Relaxed structures from a DFT study of BCl2 adsorbed on Mo(321) precovered with 23.4 B per nm²

They can include metastable forms and reference structures, such as a clean host or a free molecule. Learned potentials proposed many of the starting structures, and made any amorphous part.

A slab (B27Cl2Mo66), relaxed in rev-vdW-DF2 with the first 30 atoms held:
95
Lattice="9.9571 0 0 -1.9914 11.1768 0 0 0 25" pbc="T T F"
Mo 0 0 6
Mo 7.966 1.863 6
Mo 5.974 3.726 6
Mo 3.983 5.588 6
Mo 1.991 7.451 6
Mo 0 9.314 6
Mo 2.987 0.532 6.841
Mo 0.996 2.395 6.841
Mo 8.961 4.258 6.841
Mo 6.97 6.121 6.841
Mo 4.978 7.983 6.841
Mo 2.987 9.846 6.841
Mo 5.974 1.065 7.683
Mo 3.983 2.927 7.683
Mo 1.991 4.79 7.683
Mo 0 6.653 7.683
Mo 7.966 8.516 7.683
Mo 5.974 10.379 7.683
Mo 8.961 1.597 8.525
Mo 6.97 3.46 8.525
Mo 4.978 5.322 8.525
Mo 2.987 7.185 8.525
Mo 0.996 9.048 8.525
Mo -0.996 10.911 8.525
Mo 3.983 0.266 9.366
Mo 1.991 2.129 9.366
Mo 0 3.992 9.366
Mo 7.966 5.854 9.366
Mo 5.974 7.717 9.366
Mo 3.983 9.58 9.366
Mo 6.971 0.8 10.23
Mo 5 2.638 10.19
Mo 2.974 4.487 10.158
Mo 0.991 6.369 10.197
Mo -0.959 8.243 10.217
Mo 6.977 10.134 10.213
Mo 3.981 6.934 10.948
Mo 6.016 5.025 10.999
Mo -0.007 1.314 11.085
Mo 7.962 3.186 11.095
Mo 2.041 8.789 11.077
Mo 0.027 10.624 11.08
Mo 7.032 7.475 11.82
Mo 2.991 1.802 11.863
Mo 8.964 5.565 11.946
Mo 5.041 9.359 11.924
Mo 3.029 11.155 11.955
Mo 0.989 3.668 12.059
Mo 4.021 4.221 12.61
Mo 2.086 6.007 12.604
Mo 7.99 0.466 12.839
Mo 5.924 2.374 12.819
Mo 0.168 7.849 12.781
Mo 8.081 9.785 12.777
Mo 4.961 6.78 13.28
Mo 6.675 4.971 13.634
Mo 0.933 10.392 13.618
Mo 0.826 1.179 13.706
Mo 8.614 3.009 13.669
Mo 2.959 8.477 13.655
B 0.831 3.326 14.264
Mo 7.88 7.419 14.299
Mo 3.594 1.883 14.37
Mo -0.269 5.322 14.482
Mo 5.769 9.135 14.56
Mo 3.662 11.096 14.563
B 1.555 6.818 14.717
B 7.145 1.576 14.821
Mo 2.62 4.475 14.77
B -0.485 8.95 14.799
B 7.319 10.866 14.766
B 4.976 3.703 14.855
B 3.254 6.544 14.927
B 6.731 3.235 15.126
B 1.173 8.551 15.135
B -0.918 10.593 15.145
B 8.857 1.297 15.15
B 5.552 2.093 15.229
B 0.022 7.357 15.2
B 7.898 9.379 15.233
B 7.739 0.069 15.274
B 4.681 5.558 15.251
B 6.072 6.614 15.373
B 2.165 0.639 15.524
B 1.69 2.359 15.456
B 7.969 4.244 15.483
B 4.52 7.476 15.53
B -0.048 2.552 15.553
B 7.61 5.786 15.649
B 3.698 0.027 15.686
B 3.896 9.075 15.705
B 2.32 9.657 15.706
B 0.867 2.697 17.026
Cl 1.562 4.37 17.466
Cl 0.652 1.583 18.38

A slab (B27Cl2Mo66), relaxed in rev-vdW-DF2 with the first 30 atoms held:
95
Lattice="9.9571 0 0 -1.9914 11.1768 0 0 0 25" pbc="T T F"
Mo 0 0 6
Mo 7.966 1.863 6
Mo 5.974 3.726 6
Mo 3.983 5.588 6
Mo 1.991 7.451 6
Mo 0 9.314 6
Mo 2.987 0.532 6.841
Mo 0.996 2.395 6.841
Mo 8.961 4.258 6.841
Mo 6.97 6.121 6.841
Mo 4.978 7.983 6.841
Mo 2.987 9.846 6.841
Mo 5.974 1.065 7.683
Mo 3.983 2.927 7.683
Mo 1.991 4.79 7.683
Mo 0 6.653 7.683
Mo 7.966 8.516 7.683
Mo 5.974 10.379 7.683
Mo 8.961 1.597 8.525
Mo 6.97 3.46 8.525
Mo 4.978 5.322 8.525
Mo 2.987 7.185 8.525
Mo 0.996 9.048 8.525
Mo -0.996 10.911 8.525
Mo 3.983 0.266 9.366
Mo 1.991 2.129 9.366
Mo 0 3.992 9.366
Mo 7.966 5.854 9.366
Mo 5.974 7.717 9.366
Mo 3.983 9.58 9.366
Mo 6.972 0.799 10.231
Mo 5.001 2.637 10.189
Mo 2.974 4.487 10.157
Mo 0.991 6.37 10.197
Mo -0.959 8.243 10.217
Mo 6.977 10.133 10.213
Mo 3.982 6.933 10.949
Mo 6.016 5.026 10.999
Mo -0.006 1.315 11.084
Mo 7.962 3.186 11.095
Mo 2.042 8.79 11.077
Mo 0.028 10.624 11.079
Mo 7.03 7.475 11.821
Mo 2.992 1.802 11.863
Mo 8.964 5.565 11.947
Mo 5.042 9.358 11.925
Mo 3.03 11.156 11.954
Mo 0.987 3.668 12.057
Mo 4.02 4.219 12.606
Mo 2.085 6.008 12.602
Mo 7.992 0.467 12.838
Mo 5.926 2.374 12.819
Mo 0.169 7.851 12.78
Mo 8.082 9.786 12.776
Mo 4.957 6.777 13.285
Mo 6.675 4.973 13.635
Mo 0.936 10.393 13.617
Mo 0.828 1.181 13.707
Mo 8.616 3.012 13.67
Mo 2.961 8.478 13.655
B 0.836 3.329 14.263
Mo 7.882 7.42 14.298
Mo 3.597 1.884 14.372
Mo -0.267 5.324 14.482
Mo 5.772 9.136 14.561
Mo 3.663 11.097 14.563
B 1.558 6.82 14.72
B 7.147 1.577 14.82
Mo 2.63 4.481 14.765
B -0.482 8.951 14.797
B 7.321 10.867 14.765
B 4.978 3.704 14.855
B 3.256 6.549 14.942
B 8.859 1.299 15.147
B 6.732 3.237 15.126
B 1.175 8.553 15.137
B -0.915 10.594 15.144
B 5.555 2.095 15.229
B 0.024 7.359 15.2
B 7.901 9.381 15.232
B 7.74 0.07 15.273
B 4.683 5.564 15.263
B 6.076 6.617 15.375
B 2.167 0.642 15.524
B 1.693 2.364 15.457
B -0.044 2.552 15.55
B 7.971 4.245 15.482
B 4.524 7.479 15.538
B 7.613 5.788 15.648
B 3.699 0.028 15.687
B 3.898 9.076 15.706
B 2.322 9.658 15.707
B 0.863 2.693 17.029
Cl 1.535 4.365 17.487
Cl 0.647 1.563 18.371

A slab (B27Cl2Mo66), relaxed in rev-vdW-DF2 with the first 30 atoms held:
95
Lattice="9.9571 0 0 -1.9914 11.1768 0 0 0 25" pbc="T T F"
Mo 0 0 6
Mo 7.966 1.863 6
Mo 5.974 3.726 6
Mo 3.983 5.588 6
Mo 1.991 7.451 6
Mo 0 9.314 6
Mo 2.987 0.532 6.841
Mo 0.996 2.395 6.841
Mo 8.961 4.258 6.841
Mo 6.97 6.121 6.841
Mo 4.978 7.983 6.841
Mo 2.987 9.846 6.841
Mo 5.974 1.065 7.683
Mo 3.983 2.927 7.683
Mo 1.991 4.79 7.683
Mo 0 6.653 7.683
Mo 7.966 8.516 7.683
Mo 5.974 10.379 7.683
Mo 8.961 1.597 8.525
Mo 6.97 3.46 8.525
Mo 4.978 5.322 8.525
Mo 2.987 7.185 8.525
Mo 0.996 9.048 8.525
Mo -0.996 10.911 8.525
Mo 3.983 0.266 9.366
Mo 1.991 2.129 9.366
Mo 0 3.992 9.366
Mo 7.966 5.854 9.366
Mo 5.974 7.717 9.366
Mo 3.983 9.58 9.366
Mo 6.972 0.793 10.231
Mo 5.002 2.628 10.18
Mo 2.975 4.489 10.151
Mo 0.993 6.377 10.197
Mo -0.96 8.239 10.223
Mo 6.976 10.125 10.21
Mo 6.02 5.029 10.999
Mo 3.98 6.931 10.959
Mo -0.004 1.32 11.065
Mo 7.956 3.187 11.1
Mo 2.04 8.793 11.082
Mo 0.032 10.623 11.073
Mo 7.022 7.476 11.832
Mo 2.998 1.809 11.862
Mo 5.03 9.34 11.945
Mo 0.972 3.669 12.036
Mo -0.992 5.561 11.954
Mo 3.024 11.142 11.951
Mo 4.019 4.199 12.588
Mo 2.062 6.025 12.578
Mo 8.003 0.456 12.821
Mo 5.948 2.376 12.814
Mo 0.191 7.869 12.789
Mo 8.073 9.797 12.767
Mo 4.942 6.725 13.305
Mo 0.872 1.157 13.587
Mo 6.719 4.947 13.607
Mo 0.914 10.414 13.606
Mo 8.662 2.987 13.712
Mo 2.999 8.45 13.825
B 0.86 3.316 14.313
Mo 7.89 7.419 14.311
Mo 3.593 1.9 14.397
Mo -0.245 5.32 14.476
Mo 3.657 11.097 14.5
Mo 5.793 9.126 14.553
Mo 2.701 4.487 14.725
B 7.152 1.565 14.813
B 1.569 6.797 14.75
B -0.479 8.954 14.81
B 7.335 10.889 14.755
B 5 3.7 14.867
B 6.743 3.229 15.123
B 3.259 6.524 15.063
B 1.168 8.555 15.087
B -0.909 10.611 15.148
B 5.564 2.086 15.225
B 0.02 7.358 15.202
B 7.906 9.396 15.223
B 7.742 0.054 15.267
B 8.851 1.294 15.254
B 4.692 5.564 15.341
B 6.094 6.594 15.378
B 2.162 0.663 15.531
B 0.036 2.439 15.524
B 1.694 2.368 15.501
B 7.99 4.24 15.47
B 4.551 7.481 15.494
B 7.627 5.778 15.644
B 3.728 0.04 15.652
B 2.329 9.664 15.733
B 3.911 9.069 15.836
B 3.098 9.187 17.405
Cl 2.383 7.77 18.198
Cl 3.676 10.504 18.447

A slab (B27Cl2Mo66), relaxed in rev-vdW-DF2 with the first 30 atoms held:
95
Lattice="9.9571 0 0 -1.9914 11.1768 0 0 0 25" pbc="T T F"
Mo 0 0 6
Mo 7.966 1.863 6
Mo 5.974 3.726 6
Mo 3.983 5.588 6
Mo 1.991 7.451 6
Mo 0 9.314 6
Mo 2.987 0.532 6.841
Mo 0.996 2.395 6.841
Mo 8.961 4.258 6.841
Mo 6.97 6.121 6.841
Mo 4.978 7.983 6.841
Mo 2.987 9.846 6.841
Mo 5.974 1.065 7.683
Mo 3.983 2.927 7.683
Mo 1.991 4.79 7.683
Mo 0 6.653 7.683
Mo 7.966 8.516 7.683
Mo 5.974 10.379 7.683
Mo 8.961 1.597 8.525
Mo 6.97 3.46 8.525
Mo 4.978 5.322 8.525
Mo 2.987 7.185 8.525
Mo 0.996 9.048 8.525
Mo -0.996 10.911 8.525
Mo 3.983 0.266 9.366
Mo 1.991 2.129 9.366
Mo 0 3.992 9.366
Mo 7.966 5.854 9.366
Mo 5.974 7.717 9.366
Mo 3.983 9.58 9.366
Mo 6.971 0.796 10.226
Mo 5.003 2.635 10.185
Mo 2.974 4.487 10.157
Mo 0.987 6.373 10.191
Mo -0.967 8.241 10.225
Mo 6.98 10.125 10.21
Mo 3.977 6.928 10.943
Mo 6.018 5.024 11.007
Mo -0.004 1.322 11.066
Mo 7.959 3.187 11.099
Mo 2.039 8.79 11.079
Mo 0.033 10.627 11.075
Mo 7.017 7.46 11.845
Mo 3.004 1.812 11.868
Mo 5.038 9.356 11.92
Mo 3.031 11.156 11.948
Mo 0.979 3.674 12.027
Mo 8.952 5.56 11.966
Mo 4.039 4.212 12.604
Mo 2.057 6.025 12.586
Mo 7.998 0.464 12.827
Mo 5.95 2.379 12.812
Mo 0.153 7.874 12.762
Mo 8.073 9.795 12.773
Mo 4.906 6.764 13.275
Mo 0.877 1.156 13.584
Mo 0.935 10.41 13.63
Mo 8.663 2.985 13.694
Mo 2.948 8.486 13.658
Mo 6.667 4.999 13.795
B 0.842 3.323 14.31
Mo 7.91 7.436 14.331
Mo 3.585 1.901 14.4
Mo -0.252 5.328 14.431
Mo 5.779 9.125 14.547
Mo 3.665 11.097 14.542
Mo 2.692 4.482 14.72
B 1.557 6.814 14.738
B 7.333 10.892 14.747
B 7.154 1.568 14.82
B -0.47 8.973 14.802
B 4.993 3.691 14.864
B 3.242 6.552 14.985
B 6.743 3.209 15.112
B 5.559 2.073 15.219
B 0.025 7.373 15.197
B 1.181 8.559 15.156
B 7.909 9.405 15.218
B -0.913 10.622 15.153
B 7.75 0.055 15.265
B 8.851 1.3 15.25
B 4.683 5.585 15.27
B 6.044 6.684 15.359
B 2.152 0.674 15.545
B 0.033 2.437 15.514
B 1.686 2.38 15.495
B 7.941 4.257 15.538
B 4.513 7.5 15.551
B 3.706 0.043 15.675
B 7.525 5.826 15.726
B 3.905 9.097 15.699
B 2.324 9.672 15.709
B 7.787 4.826 17.217
Cl -0.623 5.142 18.062
Cl 6.376 4.429 18.221
